Relaxed surfaces of Fe2AlPt3 (P-3m1)

Miller indices refer to the conventional cell with roughly a = 5.5 Å, c = 6.5 Å. A slab's termination, or an adsorbate's site, needn't be the most stable one. Unless it was free, the lattice is the bulk crystal's, which may come from another functional.

A (0001) slab (4 Al, 8 Fe and 12 Pt atoms), relaxed in r2SCAN:
24
Lattice="5.4117 0 0 -2.7058 4.6866 0 0 0 25.7354" pbc="T T F"
Al 2.706 1.562 7.26
Pt 0 1.562 7.402
Pt -1.353 3.906 7.402
Pt 1.353 3.906 7.402
Fe 0 0 9.494
Fe -1.334 2.354 9.516
Fe 1.334 2.354 9.516
Fe 0 4.664 9.516
Pt 1.346 0.777 11.637
Pt 4.066 0.777 11.637
Pt 2.706 3.132 11.637
Al 0 3.124 11.915
Al 2.706 1.562 13.821
Pt 0 1.554 14.098
Pt -1.36 3.909 14.098
Pt 1.36 3.909 14.098
Fe 0 0 16.242
Fe 2.706 0.022 16.22
Fe 1.372 2.332 16.22
Fe 4.039 2.332 16.22
Pt 1.353 0.781 18.333
Pt 4.059 0.781 18.333
Pt 2.706 3.125 18.333
Al 0 3.124 18.475
